Relaxed structures: amorphous Si53N39O8 at 2.788 g/cm³

A learned potential made each cell by melting and quenching, and DFT then relaxed it at 0 K.

A cell of the glass, at a fixed density (N38O8Si52), relaxed in r2SCAN+rVV10:
98
Lattice="10.8096 0 0 0 10.8096 0 0 0 10.8096" pbc="T T T"
Si 0.336 3.732 0.077
N 9.779 4.852 0.062
Si 4.558 6.046 0.433
O 8.078 9.946 0.391
Si 7.415 3.083 0.534
O 4.773 4.392 0.531
Si 2.253 6.042 0.65
N 8.714 1.912 0.657
O 2.815 0.37 0.886
N 1.701 4.411 0.922
N 6.139 2.245 1.285
N 7.506 4.595 1.352
Si 0.32 8.238 1.411
N 5.675 6.695 1.539
Si 10.177 2.197 1.615
Si 9.125 5.056 1.638
Si 4.985 3.359 1.785
Si 8.996 7.391 1.759
N 1.477 6.984 1.94
N 3.572 2.522 2.226
Si 7.738 9.898 2.165
Si 3.511 0.783 2.305
Si 2.322 3.678 2.347
Si 6.451 0.992 2.448
Si 5.924 8.19 2.44
O 4.993 0.19 2.452
Si 6.566 5.482 2.473
Si 10.193 10.298 2.451
N 9.671 3.713 2.589
N 5.508 4.303 3.139
N 1.115 2.757 3.152
N 2.925 5.009 3.309
Si 1.759 6.299 3.527
Si 7.604 7.129 3.741
N 2.714 0.252 3.754
Si 10.688 3.73 3.927
Si 4.214 7.949 4.107
Si 1.761 1.613 4.257
Si 4.373 4.858 4.281
N 0.447 5.375 4.293
N 2.476 7.586 4.479
Si 6.833 1.546 4.743
Si 7.603 10.118 4.671
N 4.85 6.439 4.821
Si 9.873 9.97 4.768
N 10.109 2.667 5.229
N 4.566 9.257 5.251
Si 3.313 10.471 5.355
Si 0.023 1.059 5.532
N 4.241 3.864 5.695
Si 2.966 2.655 5.815
Si 8.465 2.851 5.868
Si 0.335 5.618 6.037
Si 7.953 7.078 6.092
N 3.754 1.119 6.199
Si 2.125 7.926 6.179
Si 6.059 9.362 6.209
N 2.16 9.666 6.402
Si 4.941 6.684 6.485
N 0.527 7.308 6.452
Si 9.886 8.378 6.468
Si 5.409 1.254 6.626
Si 8.963 5.039 6.635
N 6.344 7.73 6.929
N 0.346 0.746 7.219
N 3.379 7.144 7.184
Si 1.811 4.047 7.305
N 8.429 2.002 7.427
Si 4.745 4.064 7.381
N 5.721 5.453 7.432
N 5.778 10.531 7.437
N 5.627 2.599 7.725
Si 1.482 10.404 7.828
Si 9.943 1.481 8.206
N 3.259 4.57 8.212
N 9.541 4.732 8.256
Si 7.13 2.364 8.566
Si 0.027 3.549 8.635
Si 3.245 6.252 8.715
Si 6.203 6.62 8.665
Si 9.791 9.316 8.732
N 0.718 9.141 8.779
O 2.476 0.297 8.951
Si 6.09 10.373 9.121
N 9.611 0.181 9.306
O 6.767 8.872 9.43
N 7.019 0.937 9.538
N 7.703 6.52 9.473
Si 8.566 4.99 9.621
N 4.745 6.604 9.602
N 7.433 3.633 9.69
N 1.882 6.594 9.797
Si 1.361 8.242 10.069
O 4.792 10.501 10.065
Si 8.169 8.161 10.185
Si 3.212 10.488 10.279
O 2.803 8.937 10.428
Si 8.407 0.57 10.454

A cell of the glass, at a fixed density (N40O8Si54), relaxed in r2SCAN+rVV10:
102
Lattice="10.9508 0 0 0 10.9508 0 0 0 10.9508" pbc="T T T"
Si 4.347 9.754 0.127
Si 2.876 7.745 0.222
N 1.516 1.734 0.328
Si 10.178 4.5 0.338
O 2.039 6.202 0.265
N 6.92 1.029 0.428
Si 4.622 4.626 0.369
O 3.181 3.873 0.611
N 10.309 6.165 0.816
Si 7.479 10.362 0.929
O 5.645 3.564 1.07
Si 2.524 2.646 1.442
Si 0.915 6.675 1.362
Si 4.783 6.817 1.355
N 1.562 8.277 1.425
Si 6.748 2.429 1.512
Si 8.914 6.757 1.714
O 3.719 1.674 1.931
N 10.222 3.711 1.898
Si 1.804 9.931 1.946
Si 6.46 8.295 2.336
Si 8.543 3.695 2.468
Si 4.091 9.846 2.531
N 8.128 5.414 2.663
N 1.039 5.875 2.882
Si 9.021 10.38 2.862
N 6.182 1.736 3.032
N 1.851 3.18 2.969
Si 0.481 4.253 3.04
Si 4.571 1.185 3.222
Si 3.853 7.584 3.37
Si 9.504 8.174 3.542
Si 0.354 10.805 3.524
Si 7.283 6.475 3.788
N 8.539 2.784 3.961
Si 1.831 6.863 4.08
Si 7.174 1.841 4.453
Si 2.189 2.359 4.469
N 0.978 1.141 4.604
N 10.842 4.188 4.647
Si 5.421 9.56 4.587
N 3.858 1.948 4.652
N 8.414 7.439 4.705
Si 0.623 8.776 4.661
Si 7.652 10.531 4.805
N 4.646 7.973 4.893
N 6.224 5.737 5.001
Si 9.469 3.366 5.249
N 1.979 5.964 5.595
N 6.333 2.79 5.665
N 8.521 4.59 5.946
Si 6.835 4.43 5.97
Si 0.865 4.702 5.953
Si 5.446 6.967 5.996
Si 0.509 1.418 6.229
Si 4.74 2.325 6.171
N 1.698 3.044 6.187
N 8.502 9.84 6.205
Si 8.214 8.05 6.283
N 9.912 2.174 6.474
Si 1.882 9.576 6.538
Si 4.257 10.337 6.581
N 6.567 7.986 6.785
N 0.835 0.003 7.144
N 4.246 3.662 7.14
Si 2.691 6.57 7.1
N 4.352 1.016 7.244
N 4.391 6.392 7.22
N 10.898 5.076 7.325
Si 9.214 5.286 7.336
O 6.484 4.865 7.525
N 9.019 7.044 7.488
N 2.135 8.167 7.609
Si 2.655 3.555 7.653
Si 6.039 9.253 7.9
Si 8.128 10.421 7.853
Si 4.946 4.974 8.049
Si 9.325 2.287 8.147
N 2.287 5.211 8.181
N 7.971 1.15 8.43
N 8.91 3.957 8.486
N 9.576 9.692 8.642
Si 0.003 10.79 8.682
N 2.544 2.409 8.893
Si 0.717 5.467 8.875
Si 9.627 7.899 8.917
Si 4.111 1.361 8.992
N 10.671 1.574 9.07
N 0.258 7.166 9.22
Si 1.623 8.33 9.297
Si 6.695 1.573 9.67
O 4.804 4.818 9.668
N 1.128 10.019 9.703
Si 1.041 2.517 9.826
O 7.081 3.128 10.044
Si 8.207 4.288 9.994
O 7.519 5.762 10.048
N 0.453 4.167 10.064
N 3.657 0.177 10.176
Si 6.36 8.955 10.234
Si 7.968 7.306 10.536
Si 2.025 0.052 10.882

A cell of the glass, at a fixed density (N38O8Si52), relaxed in r2SCAN+rVV10:
98
Lattice="10.8096 0 0 0 10.8096 0 0 0 10.8096" pbc="T T T"
Si 3.903 2.775 0.045
N 9.326 3.871 0.03
Si 8.308 2.442 0.05
N 5.033 4.115 0.134
N 8.595 7.781 0.083
N 1.699 0.332 0.256
N 3.807 6.529 0.633
Si 0.118 3.671 0.687
N 4.053 9.438 0.742
Si 4.954 5.439 1.231
N 9.163 10.333 1.205
Si 0.654 7.462 1.299
N 0.03 2.069 1.391
N 2.916 2.77 1.414
N 6.434 6.363 1.387
Si 1.652 1.489 1.547
Si 9.275 8.58 1.479
N 8.054 2.011 1.71
Si 9.503 1.075 1.974
O 6.174 10.732 2.103
Si 0.611 5.337 2.286
Si 4.809 9.833 2.281
O 5.432 2.353 2.525
Si 6.715 1.399 2.563
Si 4.041 3.162 2.707
N 4.525 4.781 2.742
Si 6.703 7.312 2.812
N 8.345 7.94 2.824
Si 2.038 7.081 3.084
N 5.315 8.375 3.057
O 9.876 0.836 3.488
N 3.79 10.642 3.52
Si 2.513 1.071 3.636
O 0.546 9.69 3.896
O 7.376 1.323 4.039
N 3.2 2.652 4.054
Si 10.042 5.129 4.082
Si 4.01 7.681 4.111
Si 4.896 5.622 4.182
N 6.561 6.237 4.17
Si 9.285 7.357 4.201
Si 0.606 8.147 4.48
Si 10.757 0.208 4.668
N 1.424 1.017 4.959
Si 4.493 10.479 5.108
Si 9.668 3.222 5.194
O 5.375 0.978 5.46
Si 6.854 1.563 5.535
Si 3.058 3.638 5.46
N 4.514 4.649 5.552
N 8.387 7.841 5.616
Si 6.95 6.921 5.723
O 6.686 3.099 5.941
Si 0.856 4.615 5.873
Si 5.36 8.594 6.053
N 3.33 10.588 6.409
Si 2.143 1.044 6.504
Si 9.394 0.222 6.555
O 7.882 0.895 6.575
Si 5.863 4.327 6.605
N 3.072 2.528 6.749
Si 8.765 4.819 6.651
N 7.121 5.511 6.696
Si 0.653 8.275 6.808
Si 9.102 8.817 6.865
Si 10.544 6.217 7.324
N 5.508 9.329 7.669
Si 0.324 1.06 7.928
Si 0.065 3.413 7.873
Si 4.246 10.519 7.85
Si 4.036 2.686 8.122
N 9.193 3.953 8.144
N 4.992 1.217 8.242
N 5.237 3.968 8.15
N 8.316 8.478 8.388
Si 1.884 8.763 8.762
Si 6.732 9.085 8.915
N 3.027 10.13 9.007
N 10.078 6.302 9.094
N 2.962 2.989 9.446
Si 9.001 4.947 9.522
N 2.897 7.612 9.494
Si 9.603 7.933 9.481
Si 6.157 4.131 9.63
N 0.301 8.965 9.626
Si 5.981 1.141 9.667
Si 1.586 4.087 9.659
N 7.118 10.621 9.696
N 7.333 5.418 9.753
N 6.91 2.59 9.875
Si 0.277 10.716 9.935
N 5.933 7.945 9.984
Si 8.765 0.193 10.372
Si 2.262 6.367 10.565
Si 4.27 7.966 10.587
Si 3.33 10.708 10.618
Si 7.099 6.873 10.701
N 4.57 1.164 10.763

A cell of the glass, at a fixed density (N40O8Si54), relaxed in r2SCAN+rVV10:
102
Lattice="10.9508 0 0 0 10.9508 0 0 0 10.9508" pbc="T T T"
Si 2.671 10.512 0.017
Si 7.389 6.555 0.059
N 8.806 7.495 0.324
N 5.391 4.286 0.414
Si 3.956 3.276 0.611
O 0.614 5.093 0.586
Si 0.729 9.298 0.618
Si 7.794 10.643 0.644
Si 4.045 8.78 1.139
Si 4.892 1.281 1.357
Si 9.002 1.514 1.555
N 0.352 7.846 1.593
N 6.805 6.363 1.682
Si 0.122 0.335 1.804
Si 9.675 7.461 1.833
Si 5.664 5.092 1.923
Si 0.997 6.104 1.886
Si 5.789 10.039 1.957
Si 2.608 0.654 2.337
Si 3.128 7.056 2.353
N 4.152 5.635 2.526
O 10.117 5.916 2.518
Si 3.036 4.269 2.665
N 6.259 3.958 3.078
N 8.677 8.088 3.125
Si 5.66 2.304 3.201
N 1.484 4.928 3.215
Si 7.341 6.968 3.222
Si 7.801 1.672 3.759
Si 10.209 0.168 3.928
Si 3.403 2.411 4.047
N 8.007 5.646 4.116
Si 5.657 9.26 4.106
Si 9.672 5.558 4.161
N 6.081 7.557 4.209
N 8.523 0.28 4.501
Si 3.212 10.832 4.522
Si 7.028 4.332 4.568
N 10.647 9.596 4.631
Si 2.962 7.788 4.674
Si 9.47 8.389 4.686
Si 1.1 4.329 4.83
N 1.822 2.799 4.966
N 7.985 2.925 5.006
N 10.306 4.178 4.973
N 10.253 6.891 5.037
N 4.023 9.236 5.004
Si 0.748 1.49 5.175
N 4.022 1.191 5.275
N 1.752 0.076 5.387
N 3.787 6.509 5.445
N 6.241 10.077 5.515
Si 5.469 6.658 5.555
N 6 5.022 5.783
N 1.664 8.143 5.773
Si 0.897 9.669 5.843
Si 7.821 10.504 5.911
Si 9.374 3.145 6.077
N 8.563 8.897 6.093
N 1.427 5.413 6.19
Si 0.523 6.903 6.235
N 10.557 1.827 6.517
Si 5.112 9.362 6.589
Si 3.056 5.704 6.796
Si 4.215 1.303 6.958
N 5.645 7.684 7.041
Si 5.068 4.251 7.077
N 5.482 2.542 7.183
N 7.71 0.657 7.357
N 8.433 3.597 7.543
Si 8.941 8.01 7.543
N 0.548 10.121 7.506
N 10.657 7.609 7.599
N 4.517 10.608 7.611
Si 7.136 2.303 7.741
Si 10.631 0.632 7.79
O 2.9 1.85 7.831
N 8.129 6.507 7.895
Si 6.421 6.65 8.281
N 5.784 4.978 8.476
Si 0.67 8.704 8.593
Si 8.733 5.024 8.666
Si 8.622 0.029 8.752
Si 2.698 7.159 8.774
N 8.481 9.191 8.76
O 10.294 5.144 9.093
Si 2.362 2.277 9.324
O 1.173 3.393 9.392
Si 4.518 10.313 9.373
N 6.881 2.414 9.562
O 1.865 5.971 9.567
Si 6.331 4.151 9.94
Si 0.729 4.881 9.922
N 6.239 7.265 9.889
O 3.631 3.076 9.955
Si 4.67 8.065 10.021
N 10.792 9.05 10.089
O 1.926 0.987 10.209
Si 8.834 2.077 10.157
N 7.805 5.021 10.186
Si 6.142 0.869 10.383
Si 9.08 8.967 10.375

A cell of the glass, at a fixed density (N38O8Si52), relaxed in r2SCAN+rVV10:
98
Lattice="10.8096 0 0 0 10.8096 0 0 0 10.8096" pbc="T T T"
O 0.127 4.977 0.03
N 8.644 0.029 0.142
N 3.968 1.582 0.125
Si 8.168 1.706 0.139
O 1.393 7.715 0.337
Si 9.388 4.397 0.385
Si 2.846 7.056 0.404
Si 10.66 8.175 0.507
Si 2.749 0.34 0.552
N 4.822 4.486 0.642
Si 7.394 9.856 0.911
Si 3.945 3.037 1.136
N 6.019 0.141 1.167
N 1.273 1.025 1.191
N 2.279 3.558 1.175
O 9.694 7.106 1.18
N 6.036 6.868 1.526
O 10.666 9.429 1.505
N 7.645 2.084 1.794
Si 1.044 2.563 1.905
N 10.174 3.251 1.992
Si 4.807 5.723 1.977
N 3.352 6.678 2.01
Si 9.043 5.944 2.274
Si 0.734 10.537 2.282
N 7.631 9.069 2.432
Si 6.144 1.395 2.466
N 4.831 2.561 2.569
Si 2.913 9.965 2.676
Si 7.204 7.388 2.828
Si 8.903 2.381 2.929
O 1.045 5.472 3.171
Si 10.726 4.304 3.403
Si 2.85 7.726 3.372
N 1.139 2.863 3.558
N 4.98 5.189 3.639
Si 10.002 0.54 3.744
Si 8.624 9.537 3.86
Si 4.551 3.528 4.059
Si 0.847 6.848 4.097
N 6.263 0.997 4.197
N 8.112 3.105 4.361
N 6.34 7.524 4.454
Si 9.64 7.643 4.535
Si 2.448 2.761 4.63
Si 2.958 0.393 4.719
Si 5.04 6.453 4.875
N 3.624 7.445 4.977
Si 6.907 2.24 5.245
Si 5.127 0.017 5.301
Si 9.344 4.057 5.256
N 7.84 9.738 5.469
N 5.476 3.256 5.596
Si 6.4 8.865 5.648
Si 10.555 0.571 5.972
Si 9.323 6.174 6.312
Si 1.615 9.988 6.311
Si 1.649 3.927 6.425
Si 0.92 6.155 6.377
Si 2.591 7.816 6.447
N 5.162 5.893 6.549
Si 8.443 0.022 6.687
N 7.461 1.511 6.763
Si 10.489 2.761 6.819
Si 5.306 4.238 7.046
N 6.336 8.367 7.403
Si 4.678 0.894 7.626
O 8.235 6.215 7.61
Si 5.177 7.14 7.759
N 6.765 3.926 7.945
N 3.681 8.048 7.896
N 3.023 1.378 8.055
Si 6.629 2.195 8.182
Si 2.669 3.074 8.215
N 8.296 10.186 8.32
Si 1.748 0.155 8.491
N 4.17 3.995 8.457
Si 7.456 5.298 8.708
Si 6.815 9.402 8.733
N 0.101 0.601 9.115
N 5.197 10.392 9.054
Si 10.646 2.374 9.153
N 5.748 6.255 9.304
Si 3.784 9.139 9.297
N 1.418 3.17 9.434
Si 9.581 10.306 9.564
Si 4.387 5.023 9.829
N 6.765 1.766 9.86
O 10.149 8.798 9.879
N 2.534 10.179 9.859
O 8.342 5.111 9.997
N 2.791 5.658 10.174
N 9.412 2.737 10.341
N 6.918 8.741 10.37
Si 5.449 0.806 10.474
Si 1.625 4.411 10.61
N 4.16 8.072 10.593
Si 5.799 7.509 10.778

A cell of the glass, at a fixed density (N40O8Si54), relaxed in r2SCAN+rVV10:
102
Lattice="10.9508 0 0 0 10.9508 0 0 0 10.9508" pbc="T T T"
O 4.771 1.508 0.191
N 6.39 7.232 0.197
Si 2.782 6.088 0.313
Si 9.819 6.172 0.419
Si 1.532 10.396 0.642
Si 0.794 7.492 0.721
Si 1.826 4.049 1.043
N 9.763 2.741 1.058
Si 9.865 0.978 1.257
O 7.338 4.073 1.338
Si 4.298 9.764 1.289
N 7.732 9.278 1.425
N 0.592 0.559 1.546
Si 4.51 1.064 1.761
Si 6.589 7.973 1.76
N 2.655 9.816 1.817
Si 8.822 3.832 2.04
N 9.407 5.471 2.021
N 5.113 8.658 2.311
Si 3.43 5.917 2.515
Si 3.011 2.649 2.589
N 9.07 0.37 2.71
Si 1.142 5.51 2.867
Si 0.421 7.759 2.946
Si 8.608 9.613 2.944
Si 1.301 1.027 3.114
N 7.126 6.931 3.072
N 9.642 8.116 3.142
Si 8.818 6.57 3.267
Si 2.149 9.228 3.39
Si 4.152 7.805 3.548
N 8.701 3.204 3.626
Si 9.305 1.557 3.972
N 0.057 1.843 3.976
Si 4.034 4.203 4.206
Si 5.98 6.628 4.387
N 7.768 9.576 4.447
Si 5.146 0.662 4.549
Si 1.824 4.662 4.869
N 5.569 5.01 4.859
N 9.026 5.793 4.86
Si 8.842 4.076 5.136
Si 7.188 0.026 5.346
Si 0.589 2.788 5.344
Si 1.474 10.371 5.285
N 8.578 1.035 5.46
Si 4.433 2.48 5.836
N 6.423 7.458 5.837
Si 3.168 7.997 5.861
Si 7.606 8.675 5.915
N 10.043 3.171 6.113
Si 1.199 6.422 6.228
Si 3.932 10.261 6.191
Si 2.319 1.469 6.265
N 7.636 3.505 6.262
Si 6.068 4.182 6.348
Si 9.733 6.574 6.296
Si 8.714 2.213 6.739
N 9.003 8.118 6.733
N 6.988 10.019 6.832
N 3.904 6.929 7.062
Si 5.615 6.948 7.286
N 6.337 5.409 7.606
N 9.425 5.554 7.691
O 1.9 1.114 7.802
N 1.478 5.906 7.974
N 4.396 10.362 7.957
N 8.607 1.5 8.33
Si 9.441 8.706 8.324
Si 6.051 9.801 8.269
Si 2.823 6.925 8.433
Si 7.844 5.471 8.515
N 10.487 10.14 8.532
N 5.841 8.077 8.578
O 5.715 2.022 8.723
Si 10.818 5.892 8.728
N 2.296 8.636 8.652
N 10.673 7.611 8.839
Si 9.94 0.712 9.245
Si 0.702 8.965 9.219
Si 7.121 1.325 9.295
Si 1.892 1.526 9.346
Si 3.371 9.866 9.289
O 3.095 2.661 9.493
O 7.819 4.195 9.546
N 6.799 10.635 9.625
N 0.234 1.955 9.693
N 8.398 8.63 9.687
Si 4.666 2.546 9.913
N 3.761 6.546 9.851
N 2.336 0.07 10.149
Si 5.081 7.682 10.111
N 10.488 4.953 10.192
Si 7.909 7.059 10.222
O 5.352 3.916 10.482
N 4.348 9.198 10.587
O 7.293 2.067 10.73
Si 8.011 9.93 10.727
N 9.261 0.198 10.793
Si 10.913 3.343 10.8
Si 6.944 3.652 10.794
N 0.714 9.067 10.928
